Relaxed surfaces of La8Pb5Sb (I-4)

Miller indices refer to the conventional cell with roughly a = 9.9 Å, c = 9.9 Å. A slab's termination, or an adsorbate's site, needn't be the most stable one. Unless it was free, the lattice is the bulk crystal's, which may come from another functional.

A (103) slab (24 La, 15 Pb and 3 Sb atoms), relaxed in RPBE with the first 27 atoms held:
42
Lattice="10.0102 0 0 -5.0051 15.8252 0 0 0 24.7697" pbc="T T F"
La 0.652 3.056 6.867
Pb 7.527 3.378 7.359
Pb 4.106 12.34 7.668
Sb -0.01 15.028 7.667
La -0.611 6.295 7.845
La 3.167 9.151 7.769
La -3.072 14.239 7.828
La 4.397 2.389 7.957
Pb 2.604 5.515 7.992
La -3.25 10.29 8.135
La 3.089 15.534 8.163
Pb -0.045 9.463 8.31
La 5.731 5.831 9.113
Pb 1.253 1.183 9.377
La 0.687 12.359 9.731
La 8.205 2.693 10.618
Sb 5.005 8.709 10.568
Pb -2.511 12.663 10.571
La 1.834 7.868 10.873
La -0.687 15.786 10.872
Pb -1.253 5.949 10.963
La 4.304 11.892 11.043
La 1.806 3.997 11.052
La -1.834 9.199 11.316
Pb 5.005 3.171 11.359
Pb 2.511 15.04 11.362
La -4.304 15.374 12.202
Pb 1.247 10.678 12.551
La 5.643 6.016 12.878
Sb 0.088 2.441 13.466
La -1.921 12.203 13.799
Pb 2.428 6.379 13.912
La 6.929 1.485 13.986
La 4.385 9.464 14.007
La 1.808 13.444 14.078
La -0.83 5.456 14.212
Pb -0.981 15.406 14.186
Pb 4.934 12.686 14.323
La 3.258 2.925 14.454
Pb -2.465 8.596 14.531
La 0.627 8.874 15.091
Pb 6.247 4.211 15.471

A (103) slab with N added as an adsorbate (24 La, 1 N, 15 Pb and 3 Sb atoms), relaxed in RPBE with the first 27 atoms held:
43
Lattice="10.0102 0 0 -5.0051 15.8252 0 0 0 24.7697" pbc="T T F"
Pb 6.261 4.213 6.792
La 0.643 8.88 7.186
Pb -2.451 8.607 7.733
La 3.274 2.929 7.822
Pb 4.939 12.687 7.948
La -0.808 5.459 8.055
Pb -0.974 15.406 8.082
La 1.812 13.443 8.192
La 6.936 1.49 8.285
La 4.392 9.465 8.264
Pb 2.451 6.379 8.359
La -1.915 12.203 8.472
Sb 0.097 2.441 8.803
La 5.692 6.032 9.377
Pb 1.253 10.681 9.731
La -4.304 15.374 10.068
Pb 5.005 3.171 10.911
Pb 2.511 15.04 10.908
La -1.834 9.199 10.954
La 1.806 3.997 11.217
La 4.304 11.892 11.226
Pb -1.253 5.949 11.306
La 1.834 7.868 11.396
La -0.687 15.786 11.398
La 8.205 2.693 11.651
Sb 5.005 8.709 11.701
Pb -2.511 12.663 11.699
La 0.673 12.373 12.806
Pb 1.234 1.166 12.961
La 5.77 6.293 13.73
Pb -0.017 9.38 13.91
La 3.064 15.514 14.112
La 4.459 2.436 14.237
Pb 2.614 5.416 14.306
La -0.492 6.238 14.403
La 6.705 10.043 14.415
La -3.124 14.196 14.431
Pb 4.039 12.312 14.571
Sb -0.062 15.066 14.67
Pb 7.595 3.374 14.932
N 5.451 8.264 14.931
La 3.297 8.881 14.935
La 0.681 2.982 15.487

A (103) slab with N added as an adsorbate (24 La, 1 N, 15 Pb and 3 Sb atoms), relaxed in RPBE with the first 27 atoms held:
43
Lattice="10.0102 0 0 -5.0051 15.8252 0 0 0 24.7697" pbc="T T F"
La 0.652 3.056 6.867
Pb 7.527 3.378 7.359
Pb 4.106 12.34 7.668
Sb -0.01 15.028 7.667
La -0.611 6.295 7.845
La 3.167 9.151 7.769
La -3.072 14.239 7.828
La 4.397 2.389 7.957
Pb 2.604 5.515 7.992
La -3.25 10.29 8.135
La 3.089 15.534 8.163
Pb -0.045 9.463 8.31
La 5.731 5.831 9.113
Pb 1.253 1.183 9.377
La 0.687 12.359 9.731
La 8.205 2.693 10.618
Sb 5.005 8.709 10.568
Pb -2.511 12.663 10.571
La 1.834 7.868 10.873
La -0.687 15.786 10.872
Pb -1.253 5.949 10.963
La 4.304 11.892 11.043
La 1.806 3.997 11.052
La -1.834 9.199 11.316
Pb 5.005 3.171 11.359
Pb 2.511 15.04 11.362
La -4.304 15.374 12.202
Pb 1.501 10.627 12.318
La 5.666 6.02 12.858
Sb 0.047 2.483 13.456
Pb 2.456 6.42 13.906
La 6.89 1.462 13.951
La 4.317 9.407 14.031
La -2.075 12.273 14.091
La -0.77 5.558 14.21
Pb -1.154 15.618 14.152
Pb 4.65 12.702 14.349
La 1.397 13.253 14.291
La 3.212 3.039 14.491
Pb -2.531 8.575 14.479
N -0.102 11.746 15.147
La 0.413 9.645 15.261
Pb 6.293 4.221 15.461

A (103) slab (24 La, 15 Pb and 3 Sb atoms), relaxed in RPBE with the first 27 atoms held:
42
Lattice="10.0102 0 0 -5.0051 15.8252 0 0 0 24.7697" pbc="T T F"
Pb 6.261 4.213 6.792
La 0.643 8.88 7.186
Pb -2.451 8.607 7.733
La 3.274 2.929 7.822
Pb 4.939 12.687 7.948
La -0.808 5.459 8.055
Pb -0.974 15.406 8.082
La 1.812 13.443 8.192
La 6.936 1.49 8.285
La 4.392 9.465 8.264
Pb 2.451 6.379 8.359
La -1.915 12.203 8.472
Sb 0.097 2.441 8.803
La 5.692 6.032 9.377
Pb 1.253 10.681 9.731
La -4.304 15.374 10.068
Pb 5.005 3.171 10.911
Pb 2.511 15.04 10.908
La -1.834 9.199 10.954
La 1.806 3.997 11.217
La 4.304 11.892 11.226
Pb -1.253 5.949 11.306
La 1.834 7.868 11.396
La -0.687 15.786 11.398
La 8.205 2.693 11.651
Sb 5.005 8.709 11.701
Pb -2.511 12.663 11.699
La 0.691 12.395 12.774
Pb 1.237 1.165 12.976
La 5.726 5.825 13.171
Pb -0.073 9.443 13.997
La 6.727 10.274 14.141
La 3.081 15.564 14.114
La 4.376 2.392 14.307
Pb 2.598 5.535 14.279
La -0.619 6.275 14.423
La 3.16 9.139 14.5
La -3.082 14.204 14.462
Pb 4.065 12.346 14.601
Sb -0.027 15.054 14.657
Pb 7.511 3.388 14.918
La 0.641 3.093 15.427

A (100) slab (32 La, 20 Pb and 4 Sb atoms), relaxed in RPBE with the first 24 atoms held:
56
Lattice="9.9953 0 0 0 20.0204 0 0 0 25.6645" pbc="T T F"
Pb 1.253 7.499 10.885
Pb 1.253 17.509 10.885
La 8.051 6.84 11.437
La 8.051 16.85 11.437
La 4.446 8.205 11.451
La 4.446 18.215 11.451
Sb 7.497 0 12.138
Pb 4.998 5.005 12.138
Sb 7.497 10.01 12.138
Pb 4.998 15.015 12.138
La 4.446 1.806 12.825
La 8.051 3.171 12.839
La 4.446 11.816 12.825
La 8.051 13.181 12.839
Pb 1.253 2.511 13.391
Pb 1.253 12.522 13.391
La 0.552 9.323 13.944
La 0.552 19.333 13.944
La 1.944 5.706 13.973
La 1.944 15.717 13.973
Pb 8.743 6.258 14.632
Pb 3.745 8.758 14.65
Pb 8.743 16.268 14.632
Pb 3.745 18.768 14.65
La 9.591 16.405 8.146
La 2.942 8.593 8.154
Pb 5.921 7.501 8.49
Pb 6.634 17.544 8.476
La 6.814 0.705 9.111
La 5.71 4.293 9.088
La 6.81 10.584 9.082
La 5.692 14.443 9.053
Pb 3.7 11.535 9.395
Pb 8.795 13.473 9.401
Pb 3.721 1.505 9.557
Pb 8.793 3.469 9.573
La 1.931 4.298 10.389
La 0.591 0.704 10.452
La 1.92 14.241 10.526
La 0.597 10.774 10.569
La 7.048 9.379 15.335
La 7.038 19.393 15.32
La 5.428 5.589 15.361
La 5.417 15.598 15.375
Pb 6.249 2.484 15.712
Pb 6.247 12.495 15.67
La 3.07 1.574 16.418
La 9.44 3.497 16.414
La 3.068 11.59 16.424
La 9.434 13.512 16.433
Pb 9.92 0.388 17.04
La 1.321 7.545 17.033
Pb 9.924 10.401 17.039
La 1.271 17.535 17.029
Sb 2.53 4.647 17.06
Sb 2.524 14.655 17.069

A (100) slab (32 La, 20 Pb and 4 Sb atoms), relaxed in RPBE with the first 36 atoms held:
56
Lattice="9.9953 0 0 0 20.0204 0 0 0 25.6645" pbc="T T F"
La 2.942 8.593 6.904
La 9.591 16.405 6.896
Pb 5.921 7.501 7.24
Pb 6.634 17.544 7.226
La 5.71 4.293 7.838
La 6.81 10.584 7.832
La 5.692 14.443 7.803
La 6.814 0.705 7.861
Pb 3.7 11.535 8.145
Pb 8.795 13.473 8.151
Pb 3.721 1.505 8.307
Pb 8.793 3.469 8.323
La 1.931 4.298 9.139
La 0.591 0.704 9.202
La 0.597 10.774 9.319
La 1.92 14.241 9.276
Pb 1.253 7.499 9.635
Pb 1.253 17.509 9.635
La 8.051 6.84 10.187
La 4.446 8.205 10.201
La 8.051 16.85 10.187
La 4.446 18.215 10.201
Sb 7.497 0 10.888
Pb 4.998 5.005 10.888
Sb 7.497 10.01 10.888
Pb 4.998 15.015 10.888
La 4.446 1.806 11.575
La 8.051 3.171 11.589
La 4.446 11.816 11.575
La 8.051 13.181 11.589
Pb 1.253 2.511 12.141
Pb 1.253 12.522 12.141
La 1.944 5.706 12.723
La 0.552 9.323 12.694
La 1.944 15.717 12.723
La 0.552 19.333 12.694
Pb 8.717 6.45 13.625
Pb 3.764 18.597 13.642
Pb 3.772 8.603 13.677
Pb 8.712 16.451 13.665
La 7.04 9.415 14.134
La 7.031 19.425 14.118
La 5.424 5.592 14.163
La 5.413 15.6 14.181
Pb 6.241 12.513 14.408
Pb 6.242 2.499 14.453
La 3.065 1.571 15.163
La 9.434 3.517 15.152
La 3.063 11.591 15.173
La 9.43 13.532 15.177
Pb 9.925 0.415 15.787
Sb 2.515 4.642 15.816
Pb 9.926 10.425 15.785
Sb 2.513 14.655 15.825
La 1.284 7.54 15.879
La 1.255 17.541 15.884

A (100) slab with N added as an adsorbate (32 La, 1 N, 20 Pb and 4 Sb atoms), relaxed in RPBE with the first 38 atoms held:
57
Lattice="9.9953 0 0 0 20.0204 0 0 0 25.6645" pbc="T T F"
Sb 2.524 14.655 7.346
Pb 9.92 0.388 7.374
Sb 2.53 4.647 7.355
La 1.321 7.545 7.382
Pb 9.924 10.401 7.375
La 1.271 17.535 7.386
La 3.07 1.574 7.997
La 9.44 3.497 8
La 3.068 11.59 7.99
La 9.434 13.512 7.981
Pb 6.249 2.484 8.702
Pb 6.247 12.495 8.745
La 5.417 15.598 9.039
La 5.428 5.589 9.054
La 7.048 9.379 9.079
La 7.038 19.393 9.095
Pb 8.743 6.258 9.783
Pb 3.745 8.758 9.765
Pb 8.743 16.268 9.783
Pb 3.745 18.768 9.765
La 1.944 5.706 10.442
La 1.944 15.717 10.442
La 0.552 9.323 10.471
La 0.552 19.333 10.471
Pb 1.253 2.511 11.024
Pb 1.253 12.522 11.024
La 4.446 1.806 11.589
La 8.051 3.171 11.575
La 4.446 11.816 11.589
La 8.051 13.181 11.575
Sb 7.497 0 12.276
Pb 4.998 5.005 12.276
Sb 7.497 10.01 12.276
Pb 4.998 15.015 12.276
La 8.051 6.84 12.978
La 4.446 8.205 12.963
La 8.051 16.85 12.978
La 4.446 18.215 12.963
Pb 1.257 17.469 13.44
Pb 1.261 7.564 13.685
La 0.583 10.822 13.872
La 1.936 4.298 14.027
La 1.939 14.335 14.027
La 0.565 0.626 14.274
Pb 8.776 3.651 14.773
Pb 3.843 1.59 14.857
Pb 8.846 13.536 14.931
Pb 3.685 11.523 14.994
La 5.701 4.34 15.342
La 6.813 10.656 15.33
La 5.764 14.315 15.335
La 7.095 0.517 15.496
Pb 6.112 17.433 15.849
N 9.209 19.649 15.844
Pb 6.002 7.561 15.909
La 3.02 8.608 16.318
La 9.425 17.612 16.405

A (100) slab (32 La, 20 Pb and 4 Sb atoms), relaxed in RPBE with the first 38 atoms held:
56
Lattice="9.9953 0 0 0 20.0204 0 0 0 25.6645" pbc="T T F"
Sb 2.524 14.655 7.346
Pb 9.92 0.388 7.374
Sb 2.53 4.647 7.355
La 1.321 7.545 7.382
Pb 9.924 10.401 7.375
La 1.271 17.535 7.386
La 3.07 1.574 7.997
La 9.44 3.497 8
La 3.068 11.59 7.99
La 9.434 13.512 7.981
Pb 6.249 2.484 8.702
Pb 6.247 12.495 8.745
La 5.417 15.598 9.039
La 5.428 5.589 9.054
La 7.048 9.379 9.079
La 7.038 19.393 9.095
Pb 8.743 6.258 9.783
Pb 3.745 8.758 9.765
Pb 8.743 16.268 9.783
Pb 3.745 18.768 9.765
La 1.944 5.706 10.442
La 1.944 15.717 10.442
La 0.552 9.323 10.471
La 0.552 19.333 10.471
Pb 1.253 2.511 11.024
Pb 1.253 12.522 11.024
La 4.446 1.806 11.589
La 8.051 3.171 11.575
La 4.446 11.816 11.589
La 8.051 13.181 11.575
Sb 7.497 0 12.276
Pb 4.998 5.005 12.276
Sb 7.497 10.01 12.276
Pb 4.998 15.015 12.276
La 8.051 6.84 12.978
La 4.446 8.205 12.963
La 8.051 16.85 12.978
La 4.446 18.215 12.963
Pb 1.246 7.556 13.706
Pb 1.267 17.444 13.681
La 0.617 10.807 13.861
La 1.906 14.203 13.906
La 0.605 0.681 13.96
La 1.919 4.31 14.022
Pb 8.796 3.456 14.837
Pb 3.719 1.515 14.854
Pb 3.736 11.535 15.026
Pb 8.768 13.466 15.022
La 6.814 0.709 15.306
La 5.712 4.283 15.325
La 6.837 10.565 15.34
La 5.672 14.454 15.364
Pb 5.953 7.484 15.916
Pb 6.602 17.552 15.933
La 3.011 8.624 16.33
La 9.529 16.378 16.319

A (001) slab (16 La, 10 Pb and 2 Sb atoms), relaxed in RPBE with the first 11 atoms held:
28
Lattice="10.0102 0 0 0 10.0102 0 0 0 25.0837" pbc="T T F"
La 0.701 1.834 10.874
La 9.309 8.176 10.874
Pb 7.517 1.253 11.565
Pb 2.494 8.758 11.565
La 4.318 1.806 12.266
La 5.692 8.205 12.266
Pb 5.005 5.005 12.818
La 8.205 4.318 13.369
La 1.806 5.692 13.369
Pb 1.253 2.494 14.07
Pb 8.758 7.517 14.07
Pb 0 0 8.106
La 6.833 0.476 8.482
La 3.177 9.534 8.482
Pb 4.119 2.566 9.007
Pb 5.891 7.444 9.007
La 6.871 4.368 9.818
La 3.139 5.643 9.818
Sb 0 5.005 10.619
La 8.11 0.733 14.758
La 1.9 9.277 14.758
Sb 5.005 0 15.15
La 4.387 3.174 15.742
La 5.623 6.836 15.742
Pb 7.472 4.042 16.686
Pb 2.538 5.968 16.686
La 0.561 3.304 17.064
La 9.45 6.707 17.064

A (001) slab (16 La, 10 Pb and 2 Sb atoms), relaxed in RPBE with the first 18 atoms held:
28
Lattice="10.0102 0 0 0 10.0102 0 0 0 25.0837" pbc="T T F"
La 0.561 3.304 6.77
La 9.45 6.707 6.77
Pb 7.472 4.042 7.148
Pb 2.538 5.968 7.148
La 4.387 3.174 8.091
La 5.623 6.836 8.091
Sb 5.005 0 8.684
La 8.11 0.733 9.076
La 1.9 9.277 9.076
Pb 1.253 2.494 9.763
Pb 8.758 7.517 9.763
La 8.205 4.318 10.464
La 1.806 5.692 10.464
Pb 5.005 5.005 11.016
La 4.318 1.806 11.568
La 5.692 8.205 11.568
Pb 7.517 1.253 12.269
Pb 2.494 8.758 12.269
La 0.713 1.861 13.126
La 9.297 8.149 13.126
Sb 0 5.005 13.243
La 6.858 4.355 14.014
La 3.152 5.655 14.014
Pb 4.096 2.566 14.836
Pb 5.914 7.444 14.836
La 6.835 0.491 15.358
La 3.176 9.519 15.358
Pb 0 0 15.839

A (001) slab with N added as an adsorbate (16 La, 1 N, 10 Pb and 2 Sb atoms), relaxed in RPBE with the first 17 atoms held:
29
Lattice="10.0102 0 0 0 10.0102 0 0 0 25.0837" pbc="T T F"
Pb 0 0 6.856
La 6.833 0.476 7.232
La 3.177 9.534 7.232
Pb 4.119 2.566 7.757
Pb 5.891 7.444 7.757
La 6.871 4.368 8.568
La 3.139 5.643 8.568
Sb 0 5.005 9.369
La 0.701 1.834 9.624
La 9.309 8.176 9.624
Pb 7.517 1.253 10.315
Pb 2.494 8.758 10.315
La 4.318 1.806 11.016
La 5.692 8.205 11.016
Pb 5.005 5.005 11.568
La 8.205 4.318 12.119
La 1.806 5.692 12.119
Pb 1.473 2.527 12.703
Pb 8.684 7.504 12.842
La 8.118 0.613 13.755
La 1.62 9.41 13.828
Sb 4.901 9.914 13.958
La 4.425 3.12 14.494
La 5.572 6.766 14.557
N 0.029 0.536 15.089
Pb 7.514 3.951 15.427
Pb 2.512 5.782 15.455
La 0.502 2.554 15.825
La 9.459 6.561 15.776

A (103) slab (32 La, 20 Pb and 4 Sb atoms), relaxed in r2SCAN+rVV10 with the first 25 atoms held:
56
Lattice="9.8387 0 0 -4.9194 15.5533 0 0 0 27.7308" pbc="T T F"
Sb 0 2.343 12.094
Pb 2.451 6.231 12.095
La -1.772 11.979 12.143
La 6.706 1.511 12.386
La 4.239 9.297 12.39
Pb -1.23 15.184 12.484
La -0.698 5.486 12.572
La 1.772 13.27 12.572
La 3.133 2.835 12.826
Pb -2.451 8.566 12.872
Pb 4.919 12.454 12.871
La 0.698 8.876 13.699
Pb 6.15 4.282 14.031
La -4.239 15.269 14.377
Pb 7.37 0.013 15.201
La 3.147 5.761 15.249
Sb 0 11.679 15.2
La -0.68 3.079 15.496
La -3.133 10.847 15.491
Pb 3.689 8.966 15.59
La 6.692 7.052 15.678
La -0.698 14.822 15.677
La 3.133 12.171 15.932
Pb 2.468 2.348 15.978
Pb 0 6.236 15.976
Pb 1.19 1.269 8.026
La 0.638 12.288 8.382
La 8.103 2.588 8.997
Pb -2.401 12.535 9.011
La 4.092 0.049 9.229
Sb 4.85 8.573 9.181
Pb -0.962 5.907 9.357
La 1.817 7.78 9.381
La 1.825 3.929 9.515
La 4.314 11.711 9.527
Pb 2.399 14.728 9.611
La -1.899 9.057 9.701
Pb 4.986 3.052 9.911
La -4.277 15.111 10.609
Pb 1.211 10.499 10.918
La 5.618 5.931 11.066
La 5.619 2.653 17
Pb -3.722 13.599 17.133
La 0.671 9.088 17.484
Sb 4.91 5.527 18.197
La 1.781 4.601 18.409
La 3.047 15.072 18.385
Pb -2.443 9.371 18.499
La -0.571 12.394 18.52
La 1.79 0.764 18.706
La 4.23 8.57 18.693
Pb 8.886 2.719 18.771
La -1.815 5.876 18.827
Pb -0.071 15.54 18.928
Pb 2.529 11.469 19.086
La 5.588 11.851 19.687

A (123) slab (32 La, 20 Pb and 4 Sb atoms), relaxed in r2SCAN+rVV10 with the first 27 atoms held:
56
Lattice="8.515 0 0 2.8308 21.2531 0 0 0 27.6279" pbc="T T F"
La 4.545 13.928 11.767
Pb 2.808 16.692 11.81
La 1.711 0.758 11.929
La 4.708 4.364 12.141
La 8.968 4.375 12.138
Pb 2.805 7.021 12.14
Pb 9.91 12.321 12.135
Pb 5.643 10.614 12.472
La 8.784 9 12.726
La 10.21 19.623 12.721
Pb 7.074 1.896 13.12
La 5.97 17.719 13.072
La 8.8 15.191 13.238
Sb 7.066 6.444 13.78
La 4.545 0.264 14.393
Pb 2.808 3.028 14.436
La 4.542 8.347 14.556
La 3.284 11.965 14.765
La 7.538 11.953 14.767
Pb 5.636 14.61 14.766
Pb 4.225 19.91 14.761
Pb 8.474 18.203 15.098
La 1.695 5.959 15.347
La 3.099 16.589 15.352
La 5.97 4.055 15.698
Pb 1.39 9.486 15.746
La 0.286 1.527 15.864
La 0.395 2.248 8.233
La 1.548 6.261 9.221
Pb 8.631 9.151 9.282
Pb 7.072 4.574 9.481
Pb 11.102 20.571 9.457
La 4.765 18.176 9.719
La 9.019 17.932 9.789
Pb 2.828 3.155 9.865
La 5.783 1.421 10.145
La 7.513 12.035 10.135
Pb 6.9 15.582 10.364
La 6.135 7.548 10.632
La 3.017 10.061 10.557
Sb 7.059 20.062 11.202
Sb 9.811 13.994 16.287
La 7.27 7.853 16.988
Pb 5.499 10.727 17.083
La 7.415 15.948 17.085
Pb 5.594 0.983 17.416
Pb 4.325 6.229 17.373
La 10.579 19.586 17.434
La 6.102 19.738 17.43
Pb 8.53 4.68 17.731
La 4.191 13.807 17.715
La 2.991 3.114 17.926
La 3.162 8.988 18.245
Pb 4.508 17.03 18.246
Sb 1.255 0.503 18.896
La 7.432 2.385 19.497

A (321) slab (32 La, 20 Pb and 4 Sb atoms), relaxed in r2SCAN+rVV10 with the first 27 atoms held:
56
Lattice="8.515 0 0 -2.8759 21.229 0 0 0 27.6244" pbc="T T F"
Pb 2.828 6.078 11.811
La 4.564 8.833 11.751
La 4.571 0.744 11.917
Pb 1.412 10.433 12.142
Pb 2.813 15.742 12.128
La 4.708 18.399 12.139
La 0.453 18.403 12.15
Pb 5.662 12.139 12.464
La 1.737 3.14 12.721
La 0.308 13.746 12.722
La 5.992 5.045 13.078
Sb -1.449 20.859 13.121
La 0.291 7.575 13.232
Pb -1.436 16.304 13.774
La 7.418 1.254 14.381
Pb 2.805 19.727 14.44
La 4.548 14.394 14.546
Pb 4.266 2.854 14.771
Pb 5.666 8.163 14.757
La -0.954 10.82 14.768
La 3.306 10.823 14.779
Pb 0 4.56 15.093
La 3.161 6.166 15.351
La 1.714 16.789 15.35
La 5.97 18.694 15.707
Sb 1.404 13.279 15.75
La 0.269 21.225 15.861
La 0.418 20.52 8.205
La 1.556 16.492 9.208
Pb 0.121 13.607 9.284
Pb 2.607 2.198 9.455
Pb -1.411 18.2 9.471
La 4.776 4.59 9.704
La 0.539 4.858 9.773
Pb 2.835 19.582 9.849
La 0.157 0.083 10.148
La -1 10.743 10.154
Sb 6.922 7.161 10.415
La 3.035 12.681 10.539
La 6.115 15.221 10.62
Pb 7.073 2.712 11.148
Pb 1.36 8.775 16.371
La -1.245 14.945 16.988
La 7.44 6.808 17.054
Pb 5.52 12.048 17.078
Pb -0.032 0.55 17.376
La 6.145 3.051 17.449
Pb 4.326 16.496 17.395
La 2.099 3.192 17.481
La 4.265 8.935 17.728
Pb 0.02 18.08 17.711
La 3.001 19.633 17.977
Sb 4.566 5.74 18.234
La 3.168 13.738 18.234
Pb 4.157 1.029 18.914
La -1.093 20.376 19.514

A (211) slab (24 La, 15 Pb and 3 Sb atoms), relaxed in r2SCAN+rVV10 with the first 18 atoms held:
42
Lattice="8.515 0 0 -0.0226 13.9002 0 0 0 27.3591" pbc="T T F"
La 4.571 2.617 11.508
La 0.291 9.573 11.507
La 1.737 5.121 11.845
La 5.992 7.059 11.835
La 7.561 13.049 12.402
La 3.306 13.055 12.413
Sb 1.427 1.75 12.902
Pb 5.666 10.438 12.894
La 7.418 3.583 13.831
Pb 4.266 5.228 13.912
Pb 0 6.964 13.905
La 3.161 8.59 13.855
Pb 5.681 0.889 14.411
Pb 1.417 11.301 14.405
La 3.144 2.628 15.523
La 7.401 9.571 15.524
La 0.331 0.114 15.851
La 4.568 12.076 15.86
La 3.311 0.424 8.034
La 7.425 11.658 8.28
La 4.797 5.923 8.582
La 0.566 6.176 8.56
Pb 2.64 3.507 8.765
Sb 6.901 8.493 8.802
Pb 1.514 12.331 9.816
La 0.194 1.693 9.915
La 4.529 10.462 9.872
Pb 5.712 13.844 9.868
Pb 2.798 7.781 10.35
Pb 7.073 4.397 10.369
La 6.163 6.035 16.668
La 1.888 6.135 16.659
Pb 8.443 3.39 16.873
Sb 4.196 8.812 16.888
La 5.858 1.502 17.939
La 1.586 10.701 17.909
Pb 7.146 12.233 17.925
Pb 2.877 13.849 17.914
Pb 4.138 4.236 18.336
Pb 8.391 7.965 18.346
La 1.748 2.525 19.274
La 6.007 9.665 19.268

A (213) slab (32 La, 20 Pb and 4 Sb atoms), relaxed in r2SCAN+rVV10 with the first 27 atoms held:
56
Lattice="8.515 0 0 -2.8308 21.2531 0 0 0 27.608" pbc="T T F"
Sb 1.404 1.902 11.797
La 3.122 4.666 11.765
La 0.308 17.815 11.91
Pb -0.018 6.259 12.128
Pb 1.412 11.587 12.124
La -0.954 14.241 12.13
La 3.306 14.253 12.132
Pb 4.248 7.97 12.448
La -1.117 9.599 12.702
La -2.523 20.225 12.693
La 4.548 0.87 13.072
Pb 5.658 16.709 13.114
La 7.395 3.381 13.223
Pb 5.662 12.15 13.766
Sb 1.404 15.566 14.423
La 3.122 18.33 14.392
La 3.139 10.226 14.536
Pb 4.243 3.997 14.75
La 1.877 6.652 14.756
La 6.137 6.664 14.758
Pb -0.018 19.923 14.754
Pb 7.079 0.381 15.074
La 1.714 2.01 15.328
La 0.308 12.635 15.319
Pb -0.026 9.12 15.74
La 4.548 14.534 15.698
La -1.12 17.045 15.849
La -1.015 16.352 8.249
La 0.154 12.334 9.219
Sb -1.255 9.447 9.311
Pb -1.64 19.307 9.443
Pb 5.677 13.977 9.457
La 3.359 0.456 9.689
La 7.617 0.695 9.76
Pb 1.435 15.422 9.842
La 6.108 6.57 10.137
La 4.394 17.185 10.112
Pb 5.498 3.066 10.331
La 1.611 8.543 10.581
La 4.715 11.007 10.606
Pb 2.805 19.803 11.136
Pb -0.098 4.623 16.312
Sb 4.072 7.91 17.015
La 5.866 10.788 16.956
La 6.013 2.634 17.069
Pb 2.913 12.342 17.38
Pb 4.199 17.591 17.374
La 1.886 20.109 17.421
La -2.166 20.259 17.458
La 2.823 4.773 17.69
Pb -1.376 13.913 17.683
La 1.601 15.48 17.956
Pb 3.098 1.557 18.218
La 1.755 9.596 18.21
Pb -0.123 18.083 18.892
La 6.021 16.198 19.5

A (132) slab (32 La, 20 Pb and 4 Sb atoms), relaxed in r2SCAN+rVV10 with the first 27 atoms held:
56
Lattice="8.515 0 0 -2.8082 21.238 0 0 0 27.6225" pbc="T T F"
La 3.944 9.964 11.768
Pb 5.68 12.733 11.806
La 3.947 18.051 11.918
La 3.762 0.399 12.126
La 8.017 0.391 12.117
Pb 5.662 3.055 12.132
Sb 7.088 8.364 12.132
Pb 2.834 6.656 12.455
La -0.331 5.043 12.717
La -1.734 15.672 12.725
La 2.54 13.761 13.076
Pb -1.417 19.174 13.125
La -0.331 11.222 13.24
Pb 1.396 2.482 13.772
La 1.113 17.552 14.396
Pb 2.849 20.321 14.434
La 3.925 4.401 14.546
La 5.186 7.98 14.745
La 0.931 7.988 14.754
Pb 2.831 10.643 14.76
Sb 4.257 15.953 14.76
Pb 0.003 14.245 15.083
La 5.354 12.631 15.345
La 6.759 2.022 15.353
La 2.517 0.111 15.704
Pb 7.075 5.525 15.753
La 5.354 18.81 15.868
La 5.314 19.531 8.275
La 6.965 2.313 9.241
Pb -0.162 5.216 9.263
Sb 1.396 0.64 9.482
Pb 5.915 16.594 9.456
La -0.529 13.926 9.738
La 3.731 14.191 9.673
Pb 2.846 20.463 9.825
La 0.959 8.091 10.148
La -0.124 18.704 10.152
Pb 1.578 11.573 10.358
La 2.333 3.605 10.631
La 5.472 6.077 10.579
Pb 1.442 16.079 11.161
Pb 7.158 10.009 16.31
La 1.188 3.863 16.982
Pb 2.959 6.745 17.07
La 1.055 11.986 17.081
Sb 4.138 2.334 17.335
La 2.335 15.76 17.382
Pb 0.022 18.286 17.39
La 6.387 15.62 17.45
Pb -0.066 0.728 17.726
La 4.256 9.852 17.734
La 2.636 20.394 17.949
La 5.306 5.048 18.226
Pb 3.966 13.1 18.226
Pb 4.322 17.771 18.882
La -1.821 19.639 19.523

A (301) slab (32 La, 20 Pb and 4 Sb atoms), relaxed in r2SCAN+rVV10 with the first 25 atoms held:
56
Lattice="9.8387 0 0 -4.9194 15.5286 0 0 0 27.7407" pbc="T T F"
La 0.68 3.601 12.135
Pb 4.919 9.332 12.089
Pb 2.468 13.213 12.09
La 6.706 6.271 12.376
La -0.68 14.038 12.386
Pb 1.23 0.402 12.47
La 4.222 2.292 12.557
La 1.772 10.06 12.563
La 5.617 12.738 12.835
Pb 7.37 3.12 12.867
Sb 0 7.004 12.867
La 3.133 6.713 13.699
Pb -1.23 11.279 14.041
La 8.066 0.316 14.384
Pb 4.919 0.019 15.2
Pb 2.468 3.9 15.201
La 5.6 9.816 15.245
La -0.68 4.724 15.497
La 1.787 12.486 15.487
Pb 6.15 6.617 15.58
La 1.772 0.747 15.674
La -0.698 8.507 15.668
La 5.617 3.424 15.946
Pb 2.451 9.335 15.977
Sb 4.919 13.219 15.978
Pb 3.681 14.282 8.028
La 3.146 3.306 8.39
Pb 0.123 3.022 8.99
La 0.746 12.972 8.997
Pb 7.314 6.945 9.138
La -3.268 15.483 9.23
Pb 1.489 9.658 9.348
La 4.258 7.759 9.37
La 6.805 3.8 9.503
La 4.316 11.592 9.48
Sb 4.844 0.856 9.64
La 0.584 6.516 9.707
Pb -2.367 12.497 9.904
La 8.012 0.481 10.594
Pb 3.672 5.059 10.94
La -1.755 9.621 11.073
La -1.793 12.877 17.033
Pb 8.576 1.94 17.178
La 3.204 6.515 17.482
Pb -2.542 9.978 18.291
La 5.488 0.52 18.369
La 4.194 10.933 18.431
La 1.836 3.154 18.524
Pb 0.162 6.29 18.49
La 6.793 6.812 18.673
Pb 1.489 12.873 18.748
La 4.272 14.743 18.715
Pb 2.384 0.011 18.913
La 0.606 9.691 18.889
Sb 4.847 4.085 19.096
La 7.952 3.975 19.458
